Relaxed structures from a DFT study of these cases:
- MoCl5 adsorbed on a full inhibitor layer of methanesulfonic acid (bound by MeSO3H → CH3SO3* + ½ H2; 5.9 per nm²) on bare Mo(110)
- the reaction [CH3O3S]* + MoCl5 → Cl* + [CH3O3S]MoCl4* at a full inhibitor layer of methanesulfonic acid (bound by MeSO3H → CH3SO3* + ½ H2; 5.9 per nm²) on bare Mo(110)
- the reaction MoCl5 → MoCl4* + Cl* at a full inhibitor layer of methanesulfonic acid (bound by MeSO3H → CH3SO3* + ½ H2; 5.9 per nm²) on bare Mo(110)
- MoCl5 adsorbed on a full inhibitor layer of methanesulfonic acid (bound by MeSO3H → CH3SO3* + ½ H2; 5.9 per nm²), less one molecule per cell, on bare Mo(110)
- the reaction [CH3O3S]* + MoCl5 → Cl* + [CH3O3S]MoCl4* at a full inhibitor layer of methanesulfonic acid (bound by MeSO3H → CH3SO3* + ½ H2; 5.9 per nm²), less one molecule per cell, on bare Mo(110)
- the reaction MoCl5 → MoCl4* + Cl* at a full inhibitor layer of methanesulfonic acid (bound by MeSO3H → CH3SO3* + ½ H2; 5.9 per nm²), less one molecule per cell, on bare Mo(110)

They can include metastable forms and reference structures, such as a clean host or a free molecule. Learned potentials proposed many of the starting structures, and made any amorphous part.

A slab (C9Cl5H27Mo89O27S9, net moment 2.1 μB), relaxed in r2SCAN+rVV10 with the first 44 atoms held:
166
Lattice="12.9631 0 0 -6.1003 11.8623 0 0 0 30" pbc="T T F"
Mo 6.482 0 6
Mo 9.15 0.539 6
Mo 11.819 1.078 6
Mo 1.525 1.618 6
Mo 4.194 2.157 6
Mo 6.863 2.696 6
Mo 9.532 3.235 6
Mo -0.762 3.774 6
Mo 1.906 4.314 6
Mo 4.575 4.853 6
Mo 7.244 5.392 6
Mo -3.05 5.931 6
Mo -0.381 6.47 6
Mo 2.288 7.01 6
Mo 4.957 7.549 6
Mo 7.625 8.088 6
Mo -2.669 8.627 6
Mo 0 9.166 6
Mo 2.669 9.706 6
Mo 5.338 10.245 6
Mo -4.957 10.784 6
Mo -2.288 11.323 6
Mo 0 0 8.223
Mo 2.669 0.539 8.223
Mo 5.338 1.078 8.223
Mo 8.007 1.618 8.223
Mo 10.676 2.157 8.223
Mo 0.381 2.696 8.223
Mo 3.05 3.235 8.223
Mo 5.719 3.774 8.223
Mo 8.388 4.314 8.223
Mo -1.906 4.853 8.223
Mo 0.763 5.392 8.223
Mo 3.431 5.931 8.223
Mo 6.1 6.47 8.223
Mo 8.769 7.01 8.223
Mo -1.525 7.549 8.223
Mo 1.144 8.088 8.223
Mo 3.813 8.627 8.223
Mo 6.482 9.166 8.223
Mo -3.813 9.706 8.223
Mo -1.144 10.245 8.223
Mo 1.525 10.784 8.223
Mo 4.194 11.323 8.223
Mo 9.136 0.563 10.419
Mo 1.559 1.626 10.44
Mo 4.201 2.159 10.435
Mo 4.559 4.839 10.43
Mo 7.247 5.388 10.446
Mo -3.038 5.944 10.44
Mo -2.675 8.614 10.446
Mo 2.659 9.69 10.408
Mo 5.333 10.261 10.445
Mo 11.828 1.091 10.471
Mo 6.864 2.69 10.465
Mo 9.545 3.234 10.456
Mo -0.76 3.773 10.471
Mo 1.916 4.311 10.452
Mo -0.388 6.469 10.456
Mo 2.284 7.007 10.455
Mo 4.969 7.548 10.458
Mo 7.62 8.093 10.467
Mo -0.027 9.147 10.461
Mo -4.973 10.779 10.494
Mo -2.293 11.314 10.457
Mo 0.376 11.855 10.461
Mo 4.122 11.322 12.501
Mo 0.096 0.044 12.628
Mo 2.673 0.595 12.597
Mo 5.346 1.003 12.622
Mo 8.012 1.668 12.631
Mo 0.374 2.708 12.583
Mo 5.718 3.726 12.588
Mo 8.432 4.348 12.585
Mo -1.884 4.824 12.625
Mo 0.803 5.41 12.623
Mo 3.391 5.944 12.633
Mo 6.058 6.409 12.584
Mo 8.763 7.046 12.598
Mo 1.117 8.06 12.605
Mo 3.814 8.627 12.553
Mo -3.799 9.708 12.635
Mo -1.186 10.161 12.614
Mo 1.573 10.799 12.573
Mo 10.649 2.117 12.701
Mo 3.096 3.227 12.731
Mo -1.554 7.503 12.788
Mo 6.483 9.118 12.755
Cl 5.558 10.919 14.356
O 1.616 0.394 14.595
O 5.602 0.682 14.734
O 0.233 2.86 14.703
O 5.967 3.649 14.672
O 8.548 7.03 14.719
O 3.741 8.664 14.725
O 1.397 10.933 14.695
O 3.248 3.365 14.772
O 8.303 4.371 14.764
O -1.618 4.486 14.762
O 0.687 5.241 14.819
O 3.208 6.304 14.794
O 6.203 6.323 14.819
O 1.396 7.991 14.775
O 6.741 8.656 14.849
O -3.806 9.958 14.757
O 10.601 1.857 14.888
O 7.8 2.02 14.92
O -1.671 7.404 14.852
O -0.903 10.176 14.853
S 7.314 3.374 15.219
S -0.247 4.16 15.214
S 2.776 7.661 15.197
S 0.045 11.249 15.202
S 7.204 7.32 15.256
S -4.221 11.127 15.565
H 3.891 0.282 16.079
S 10.444 1.23 16.226
S 3.356 3.051 16.249
O 9.468 0.185 16.283
S -2.027 7.374 16.33
O -5.355 10.832 16.422
O 4.547 2.306 16.582
H 4.386 5.148 16.579
C -2.938 11.573 16.636
O 11.804 0.826 16.702
O 2.113 2.502 16.708
O -2.61 6.112 16.726
H 0.152 6.64 16.747
H 9.963 3.475 16.828
H 0.017 8.403 16.781
O -2.745 8.546 16.759
C 7.096 3.641 16.949
H 2.64 5.174 16.885
C 2.775 7.74 16.942
C 0.258 11.4 16.942
C -0.259 4.051 16.963
H 6.292 4.365 17.026
C 3.554 4.614 17.034
C 7.351 7.3 16.989
H -2.561 10.629 17.026
C -0.445 7.474 17.097
H 1.294 11.716 17.079
H -0.347 2.998 17.222
H 2.577 8.776 17.209
H 5.653 0.278 17.312
H 0.706 4.388 17.324
H -1.082 4.665 17.323
H 7.89 6.394 17.257
H 2.015 7.073 17.331
H 3.765 7.47 17.298
H 7.949 8.169 17.266
H 2.715 0.335 17.409
C 9.975 2.52 17.351
H 6.788 2.714 17.423
H 8.014 4.042 17.361
H 6.358 7.38 17.425
H 0.083 10.431 17.405
Cl 5.027 9.703 17.477
H 9.004 2.241 17.74
H 3.721 4.406 18.09
H 10.681 2.521 18.178
H -0.601 7.441 18.175
Mo 6.427 11.421 18.263
Cl 0.902 1.302 19.06
Cl 7.603 9.86 19.494
Cl 10.881 0.191 19.762

A slab (C8Cl5H24Mo89O24S8, net moment 2 μB), relaxed in r2SCAN+rVV10 with the first 44 atoms held:
158
Lattice="12.9631 0 0 -6.1003 11.8623 0 0 0 27.5" pbc="T T F"
Mo 6.482 0 6
Mo 9.15 0.539 6
Mo 11.819 1.078 6
Mo 1.525 1.618 6
Mo 4.194 2.157 6
Mo 6.863 2.696 6
Mo 9.532 3.235 6
Mo -0.762 3.774 6
Mo 1.906 4.314 6
Mo 4.575 4.853 6
Mo 7.244 5.392 6
Mo -3.05 5.931 6
Mo -0.381 6.47 6
Mo 2.288 7.01 6
Mo 4.957 7.549 6
Mo 7.625 8.088 6
Mo -2.669 8.627 6
Mo 0 9.166 6
Mo 2.669 9.706 6
Mo 5.338 10.245 6
Mo -4.957 10.784 6
Mo -2.288 11.323 6
Mo 0 0 8.223
Mo 2.669 0.539 8.223
Mo 5.338 1.078 8.223
Mo 8.007 1.618 8.223
Mo 10.676 2.157 8.223
Mo 0.381 2.696 8.223
Mo 3.05 3.235 8.223
Mo 5.719 3.774 8.223
Mo 8.388 4.314 8.223
Mo -1.906 4.853 8.223
Mo 0.763 5.392 8.223
Mo 3.431 5.931 8.223
Mo 6.1 6.47 8.223
Mo 8.769 7.01 8.223
Mo -1.525 7.549 8.223
Mo 1.144 8.088 8.223
Mo 3.813 8.627 8.223
Mo 6.482 9.166 8.223
Mo -3.813 9.706 8.223
Mo -1.144 10.245 8.223
Mo 1.525 10.784 8.223
Mo 4.194 11.323 8.223
Mo 1.526 1.615 10.446
Mo 4.205 2.163 10.421
Mo 4.56 4.851 10.423
Mo 7.243 5.394 10.442
Mo -3.034 5.933 10.448
Mo 4.95 7.549 10.442
Mo -2.668 8.614 10.438
Mo 2.674 9.716 10.447
Mo 5.34 10.259 10.44
Mo -2.281 11.319 10.443
Mo 9.162 0.544 10.453
Mo 11.809 1.073 10.455
Mo 6.862 2.702 10.46
Mo 9.544 3.24 10.459
Mo -0.77 3.769 10.462
Mo 1.906 4.312 10.468
Mo -0.389 6.463 10.462
Mo 2.274 7.01 10.474
Mo 7.624 8.09 10.454
Mo -0.007 9.154 10.455
Mo -4.958 10.784 10.458
Mo 0.39 11.86 10.465
Mo 2.731 0.581 12.573
Mo 5.356 1.042 12.619
Mo 7.982 1.673 12.601
Mo 0.351 2.619 12.591
Mo 3.081 3.264 12.619
Mo 5.693 3.753 12.623
Mo 8.423 4.385 12.59
Mo 0.784 5.334 12.627
Mo 3.407 5.977 12.638
Mo 6.036 6.424 12.577
Mo 8.729 7.059 12.603
Mo 1.12 8.054 12.628
Mo 3.843 8.695 12.577
Mo 6.479 9.157 12.612
Mo -3.807 9.715 12.601
Mo -1.175 10.18 12.598
Mo 1.54 10.819 12.611
Mo -6.061 11.804 12.63
Mo 10.672 2.154 12.685
Mo -1.902 4.852 12.69
Mo -1.537 7.531 12.695
Mo 4.205 11.343 12.684
O 7.783 1.968 14.71
O 8.404 7.268 14.707
O 2.708 0.491 14.773
O 5.496 0.746 14.785
O 0.521 2.619 14.776
O 2.844 3.387 14.785
O 5.957 3.612 14.773
O 8.282 4.34 14.764
O 0.978 5 14.792
O 3.278 6.325 14.833
O 6.1 6.505 14.774
O -1.819 7.402 14.821
O 1.414 7.952 14.823
O 3.739 8.709 14.752
O 6.56 8.895 14.805
O -3.861 9.954 14.78
O -1.046 10.226 14.819
O 1.273 10.965 14.764
O 4.438 11.462 14.824
O -5.703 11.595 14.81
O 10.505 2.017 14.86
O -1.777 4.986 14.866
S 7.339 3.291 15.195
S 1.462 3.669 15.216
S 7.044 7.553 15.198
S 2.813 7.668 15.229
S -4.313 11.291 15.207
S -0.101 11.286 15.218
S 10.374 0.793 15.703
S -1.943 6.204 15.711
H -0.346 1.181 16.326
H 0.337 6.437 16.266
O 9.213 0.717 16.547
O -3.091 6.165 16.568
C 11.719 0.874 16.845
C -0.586 6.371 16.824
C 7.386 3.211 16.937
C 7.147 7.52 16.943
C 1.449 3.635 16.963
C 2.836 7.785 16.979
C -4.246 11.265 16.963
C -0.003 11.343 16.965
H 6.999 0.043 17.204
H 8.33 2.739 17.2
Cl 4.59 4.919 17.201
H 7.481 6.527 17.23
H 7.903 8.246 17.236
H 2.564 8.812 17.221
H -3.268 10.874 17.236
H 1.741 0.415 17.345
H 6.534 2.621 17.276
H 2.107 2.831 17.299
H 0.421 3.486 17.285
H 7.321 4.224 17.323
H 1.843 4.579 17.329
H 3.833 7.544 17.34
H 0.078 10.319 17.326
H -5.039 10.616 17.328
H 5.72 11.755 17.303
H 2.124 7.081 17.403
H -0.788 7.293 17.368
H 6.172 7.745 17.37
H -0.886 11.847 17.356
H -0.606 5.531 17.514
H 11.413 1.603 17.594
Cl 4.107 2.037 18.688
Mo 4.445 4.366 19.388
Cl 4.773 6.654 19.932
Cl 2.365 4.361 20.301
Cl 6.341 3.739 20.449

A slab (C8H24Mo88O24S8), relaxed in r2SCAN+rVV10 with the first 44 atoms held:
152
Lattice="12.9631 0 0 -6.1003 11.8623 0 0 0 25" pbc="T T F"
Mo 6.482 0 6
Mo 9.15 0.539 6
Mo 11.819 1.078 6
Mo 1.525 1.618 6
Mo 4.194 2.157 6
Mo 6.863 2.696 6
Mo 9.532 3.235 6
Mo -0.762 3.774 6
Mo 1.906 4.314 6
Mo 4.575 4.853 6
Mo 7.244 5.392 6
Mo -3.05 5.931 6
Mo -0.381 6.47 6
Mo 2.288 7.01 6
Mo 4.957 7.549 6
Mo 7.625 8.088 6
Mo -2.669 8.627 6
Mo 0 9.166 6
Mo 2.669 9.706 6
Mo 5.338 10.245 6
Mo -4.957 10.784 6
Mo -2.288 11.323 6
Mo 0 0 8.223
Mo 2.669 0.539 8.223
Mo 5.338 1.078 8.223
Mo 8.007 1.618 8.223
Mo 10.676 2.157 8.223
Mo 0.381 2.696 8.223
Mo 3.05 3.235 8.223
Mo 5.719 3.774 8.223
Mo 8.388 4.314 8.223
Mo -1.906 4.853 8.223
Mo 0.763 5.392 8.223
Mo 3.431 5.931 8.223
Mo 6.1 6.47 8.223
Mo 8.769 7.01 8.223
Mo -1.525 7.549 8.223
Mo 1.144 8.088 8.223
Mo 3.813 8.627 8.223
Mo 6.482 9.166 8.223
Mo -3.813 9.706 8.223
Mo -1.144 10.245 8.223
Mo 1.525 10.784 8.223
Mo 4.194 11.323 8.223
Mo 1.523 1.614 10.449
Mo 4.204 2.161 10.424
Mo 4.56 4.851 10.425
Mo 7.242 5.395 10.442
Mo 4.95 7.551 10.442
Mo 7.624 8.09 10.45
Mo -2.666 8.613 10.439
Mo 5.339 10.26 10.443
Mo -2.281 11.32 10.444
Mo 9.161 0.545 10.46
Mo 11.807 1.075 10.458
Mo 6.862 2.701 10.461
Mo 9.542 3.241 10.464
Mo -0.77 3.767 10.468
Mo 1.904 4.311 10.466
Mo -3.033 5.932 10.451
Mo -0.387 6.462 10.468
Mo 2.275 7.011 10.475
Mo -0.004 9.153 10.459
Mo 2.676 9.717 10.452
Mo -4.958 10.784 10.455
Mo 0.391 11.86 10.467
Mo 2.728 0.577 12.576
Mo 5.353 1.041 12.618
Mo 7.978 1.678 12.605
Mo 0.354 2.62 12.599
Mo 3.078 3.255 12.606
Mo 5.69 3.757 12.612
Mo 8.415 4.388 12.59
Mo 0.785 5.332 12.627
Mo 3.414 5.969 12.624
Mo 6.039 6.428 12.575
Mo 8.733 7.055 12.592
Mo 1.131 8.052 12.631
Mo 3.846 8.693 12.581
Mo 6.478 9.156 12.604
Mo -3.807 9.715 12.591
Mo -1.172 10.179 12.595
Mo 1.539 10.816 12.61
Mo -6.069 11.808 12.623
Mo 10.665 2.161 12.687
Mo -1.901 4.854 12.691
Mo -1.534 7.531 12.69
Mo 4.2 11.349 12.69
O 8.424 7.259 14.713
O 2.69 0.485 14.818
O 5.487 0.737 14.828
O 7.754 1.989 14.751
O 0.549 2.613 14.829
O 2.886 3.38 14.793
O 5.912 3.632 14.798
O 8.25 4.368 14.79
O 1.007 4.998 14.836
O 6.108 6.505 14.816
O 3.771 8.685 14.784
O 6.577 8.899 14.82
O -3.865 9.939 14.784
O -1.044 10.208 14.837
O 1.281 10.966 14.786
O -5.727 11.579 14.819
O 10.473 2.048 14.889
O -1.791 4.998 14.913
O 3.316 6.284 14.859
O -1.817 7.418 14.851
O 1.443 7.923 14.868
O 4.373 11.487 14.879
S 7.302 3.318 15.188
S 1.503 3.665 15.21
S 2.848 7.632 15.224
S 7.066 7.557 15.185
S -4.337 11.271 15.195
S -0.099 11.272 15.212
S 10.344 0.832 15.733
S -1.935 6.226 15.734
H -0.353 1.194 16.29
H 0.361 6.435 16.258
O 9.211 0.79 16.626
O -3.059 6.206 16.633
C 11.724 0.911 16.842
C -0.554 6.388 16.831
C 7.302 3.278 16.943
C 7.202 7.55 16.939
C 1.584 3.63 16.972
C 2.906 7.701 16.987
C -4.312 11.198 16.959
C 0.012 11.296 16.97
H 6.976 0.051 17.216
H 2.079 2.7 17.245
H 7.47 6.543 17.243
H 8.02 8.218 17.198
H 6.58 2.525 17.251
H 8.305 3.012 17.266
H 7.007 4.265 17.292
H 2.181 4.479 17.298
H 3.903 7.392 17.294
H 2.71 8.732 17.276
H 0.168 10.27 17.301
H -5.088 10.505 17.275
H -3.328 10.836 17.25
H 5.726 11.797 17.312
H 1.596 0.328 17.359
H 0.574 3.671 17.371
H 2.152 7.032 17.397
H -0.734 7.32 17.367
H 6.256 7.882 17.361
H -0.913 11.703 17.373
H -0.577 5.551 17.526
H 11.452 1.663 17.581

A slab (C8Cl5H24Mo89O24S8, net moment 2.7 μB), relaxed in r2SCAN+rVV10 with the first 44 atoms held:
158
Lattice="12.9631 0 0 -6.1003 11.8623 0 0 0 27.5" pbc="T T F"
Mo 6.482 0 6
Mo 9.15 0.539 6
Mo 11.819 1.078 6
Mo 1.525 1.618 6
Mo 4.194 2.157 6
Mo 6.863 2.696 6
Mo 9.532 3.235 6
Mo -0.762 3.774 6
Mo 1.906 4.314 6
Mo 4.575 4.853 6
Mo 7.244 5.392 6
Mo -3.05 5.931 6
Mo -0.381 6.47 6
Mo 2.288 7.01 6
Mo 4.957 7.549 6
Mo 7.625 8.088 6
Mo -2.669 8.627 6
Mo 0 9.166 6
Mo 2.669 9.706 6
Mo 5.338 10.245 6
Mo -4.957 10.784 6
Mo -2.288 11.323 6
Mo 0 0 8.223
Mo 2.669 0.539 8.223
Mo 5.338 1.078 8.223
Mo 8.007 1.618 8.223
Mo 10.676 2.157 8.223
Mo 0.381 2.696 8.223
Mo 3.05 3.235 8.223
Mo 5.719 3.774 8.223
Mo 8.388 4.314 8.223
Mo -1.906 4.853 8.223
Mo 0.763 5.392 8.223
Mo 3.431 5.931 8.223
Mo 6.1 6.47 8.223
Mo 8.769 7.01 8.223
Mo -1.525 7.549 8.223
Mo 1.144 8.088 8.223
Mo 3.813 8.627 8.223
Mo 6.482 9.166 8.223
Mo -3.813 9.706 8.223
Mo -1.144 10.245 8.223
Mo 1.525 10.784 8.223
Mo 4.194 11.323 8.223
Mo 4.194 2.163 10.409
Mo 1.9 4.298 10.444
Mo 4.568 4.858 10.448
Mo 7.249 5.4 10.448
Mo -0.381 6.468 10.448
Mo 2.278 7.024 10.444
Mo -2.672 8.63 10.446
Mo 5.327 10.251 10.444
Mo 6.49 -0.001 10.453
Mo 9.16 0.541 10.456
Mo 11.809 1.076 10.47
Mo 1.519 1.61 10.452
Mo 6.859 2.704 10.457
Mo 9.546 3.236 10.454
Mo -0.766 3.762 10.468
Mo -3.033 5.935 10.453
Mo 4.959 7.554 10.456
Mo 7.637 8.088 10.467
Mo -0.003 9.161 10.452
Mo 2.675 9.709 10.475
Mo -4.965 10.776 10.461
Mo -2.296 11.313 10.453
Mo 2.728 0.516 12.541
Mo 3.429 5.912 12.525
Mo 5.317 1.063 12.588
Mo 7.988 1.652 12.589
Mo 0.375 2.655 12.626
Mo 3.046 3.213 12.626
Mo 5.722 3.715 12.602
Mo 8.452 4.349 12.575
Mo 0.82 5.38 12.589
Mo 8.765 7.043 12.569
Mo -1.506 7.529 12.638
Mo 1.148 8.062 12.648
Mo 6.432 9.193 12.568
Mo -1.153 10.164 12.588
Mo 1.493 10.841 12.617
Mo 6.852 11.853 12.631
Mo 10.669 2.156 12.701
Mo -1.879 4.827 12.663
Mo 6.112 6.457 12.652
Mo 3.775 8.691 12.662
Mo -3.811 9.711 12.713
Mo 4.207 11.34 12.687
O 7.47 6.716 14.446
O -3.484 11.201 14.447
Cl 4.67 6.056 14.593
O 5.316 0.798 14.716
O 7.775 1.886 14.718
O 8.356 4.234 14.717
O 1.121 5.244 14.746
O -4.054 8.579 14.68
O 0.374 0.123 14.791
O 0.525 2.875 14.843
O 2.871 3.514 14.811
O 6.004 3.556 14.802
O -1.647 4.969 14.827
O -1.61 7.392 14.752
O 1.265 7.987 14.818
O 6.473 8.93 14.758
O 1.184 11.128 14.779
O 4.437 11.449 14.831
O 10.509 1.998 14.884
O 3.535 8.795 14.896
O -1.055 10.241 14.881
S 7.597 8.056 15.133
S 7.388 3.229 15.189
S 1.507 3.907 15.238
S -0.203 11.389 15.216
S -4.525 11.505 15.505
S -1.923 6.211 15.603
S 10.37 0.768 15.725
S 2.433 8.246 15.701
H 2.812 1.649 15.803
O 9.736 6.226 16.2
C 2.342 0.909 16.443
O 9.189 0.686 16.544
H -0.469 1.427 16.478
H 0.233 6.41 16.545
O 2.799 7.054 16.482
O -4.776 10.46 16.45
H 2.268 10.371 16.72
H 0.766 9.366 16.768
C 11.688 0.846 16.907
C 7.498 3.248 16.931
C -0.778 6.354 16.932
C 7.532 7.777 16.86
C 1.842 9.391 16.905
H 3.081 0.384 17.045
C 1.479 4.015 16.991
H 7.144 6.768 16.997
C -0.185 11.675 16.969
H 5.235 0.641 17.148
H 1.587 1.329 17.102
H 6.933 0.09 17.242
H 8.5 2.912 17.186
H 5.89 11.692 17.153
H 6.742 2.582 17.339
H 0.47 3.763 17.309
H 7.303 4.265 17.261
H 1.749 5.029 17.273
H 8.537 7.844 17.257
H 6.87 8.529 17.28
H 2.22 3.34 17.405
H -1.046 7.279 17.44
H -0.51 10.788 17.504
H -0.923 5.518 17.611
Cl 4.562 4.665 17.652
H 11.259 1.332 17.781
H 2.107 9.025 17.89
Cl 4.694 9.217 18.076
Mo 4.203 6.904 18.314
Cl 2.233 6.762 19.495
Cl 5.853 6.704 19.922

A slab (C8Cl5H24Mo89O24S8, net moment 2.7 μB), relaxed in r2SCAN+rVV10 with the first 44 atoms held:
158
Lattice="12.9631 0 0 -6.1003 11.8623 0 0 0 27.5" pbc="T T F"
Mo 6.482 0 6
Mo 9.15 0.539 6
Mo 11.819 1.078 6
Mo 1.525 1.618 6
Mo 4.194 2.157 6
Mo 6.863 2.696 6
Mo 9.532 3.235 6
Mo -0.762 3.774 6
Mo 1.906 4.314 6
Mo 4.575 4.853 6
Mo 7.244 5.392 6
Mo -3.05 5.931 6
Mo -0.381 6.47 6
Mo 2.288 7.01 6
Mo 4.957 7.549 6
Mo 7.625 8.088 6
Mo -2.669 8.627 6
Mo 0 9.166 6
Mo 2.669 9.706 6
Mo 5.338 10.245 6
Mo -4.957 10.784 6
Mo -2.288 11.323 6
Mo 0 0 8.223
Mo 2.669 0.539 8.223
Mo 5.338 1.078 8.223
Mo 8.007 1.618 8.223
Mo 10.676 2.157 8.223
Mo 0.381 2.696 8.223
Mo 3.05 3.235 8.223
Mo 5.719 3.774 8.223
Mo 8.388 4.314 8.223
Mo -1.906 4.853 8.223
Mo 0.763 5.392 8.223
Mo 3.431 5.931 8.223
Mo 6.1 6.47 8.223
Mo 8.769 7.01 8.223
Mo -1.525 7.549 8.223
Mo 1.144 8.088 8.223
Mo 3.813 8.627 8.223
Mo 6.482 9.166 8.223
Mo -3.813 9.706 8.223
Mo -1.144 10.245 8.223
Mo 1.525 10.784 8.223
Mo 4.194 11.323 8.223
Mo 4.194 2.157 10.417
Mo 1.901 4.299 10.444
Mo 4.563 4.854 10.447
Mo 2.276 7.029 10.444
Mo 4.961 7.551 10.448
Mo -2.67 8.627 10.444
Mo 5.328 10.255 10.44
Mo 6.484 0 10.458
Mo 9.162 0.541 10.455
Mo 11.813 1.078 10.468
Mo 1.52 1.611 10.453
Mo 6.854 2.7 10.463
Mo 9.542 3.236 10.452
Mo -0.764 3.765 10.468
Mo 7.244 5.395 10.454
Mo -3.035 5.933 10.45
Mo -0.378 6.47 10.451
Mo 7.639 8.089 10.461
Mo 0.003 9.157 10.456
Mo 2.674 9.712 10.462
Mo -4.962 10.777 10.462
Mo -2.298 11.313 10.456
Mo 2.731 0.514 12.55
Mo 3.428 5.916 12.524
Mo 5.316 1.05 12.625
Mo 7.989 1.643 12.586
Mo 0.375 2.667 12.626
Mo 3.036 3.203 12.625
Mo 5.71 3.701 12.612
Mo 8.445 4.337 12.588
Mo 0.828 5.4 12.592
Mo 6.114 6.457 12.64
Mo 8.765 7.037 12.555
Mo -1.509 7.528 12.639
Mo 3.793 8.67 12.635
Mo 6.443 9.201 12.559
Mo -1.159 10.154 12.572
Mo 1.507 10.837 12.611
Mo 6.851 11.857 12.628
Mo 10.672 2.161 12.688
Mo -1.885 4.827 12.656
Mo 1.16 8.085 12.676
Mo -3.818 9.698 12.735
Mo 4.206 11.343 12.686
O 7.472 6.748 14.418
O -3.492 11.201 14.467
Cl 4.694 5.923 14.574
O 7.788 1.843 14.71
O 8.305 4.207 14.732
O -1.653 7.381 14.739
O 6.451 8.957 14.731
O 0.378 0.169 14.78
O 5.324 0.708 14.814
O 2.876 3.537 14.799
O 5.974 3.461 14.801
O -1.654 4.958 14.803
O 1.138 5.286 14.756
O -4.084 8.623 14.794
O 3.731 8.619 14.783
O -1.062 10.149 14.787
O 1.186 11.059 14.757
O 10.542 2.044 14.865
O 0.524 2.921 14.865
O 4.425 11.49 14.862
O 1.36 8.21 14.953
S 7.557 8.074 15.142
S 7.364 3.172 15.194
S 1.52 3.944 15.236
S -0.204 11.262 15.211
S -4.529 11.552 15.512
S -1.952 6.192 15.587
S 10.399 0.836 15.728
H 2.848 1.68 15.75
S 2.626 8.317 15.72
O 9.702 6.183 16.171
H 2.46 10.573 16.337
C 2.361 0.971 16.412
H -0.429 1.494 16.457
H 0.184 6.502 16.506
O -4.813 10.548 16.491
O 9.234 0.797 16.574
O 2.861 7.128 16.551
C 7.32 7.734 16.834
C 11.731 0.919 16.897
C 7.431 3.188 16.936
C -0.812 6.35 16.906
H 6.417 7.12 16.88
C 2.634 9.642 16.853
H 3.092 0.454 17.029
C 1.56 4.06 16.997
C -0.152 11.267 16.967
H 1.619 1.428 17.06
H 5.946 11.769 17.145
H 8.429 2.874 17.228
H 1.633 5.119 17.234
H 8.186 7.192 17.198
H 6.674 2.503 17.312
H 7.198 4.202 17.252
H 7.171 8.68 17.34
H 3.636 9.623 17.28
H -0.057 10.238 17.306
H -1.077 11.702 17.334
H 0.71 11.86 17.271
H 2.44 3.542 17.369
H 0.634 3.646 17.391
H -1.129 7.231 17.459
H -0.886 5.478 17.551
H 1.917 9.421 17.64
H 11.312 1.411 17.772
Cl 4.765 4.994 17.791
Mo 3.345 6.61 18.772
Cl 4.835 8.331 19.087
Cl 1.188 7.489 19.188
Cl 3.432 5.579 20.816
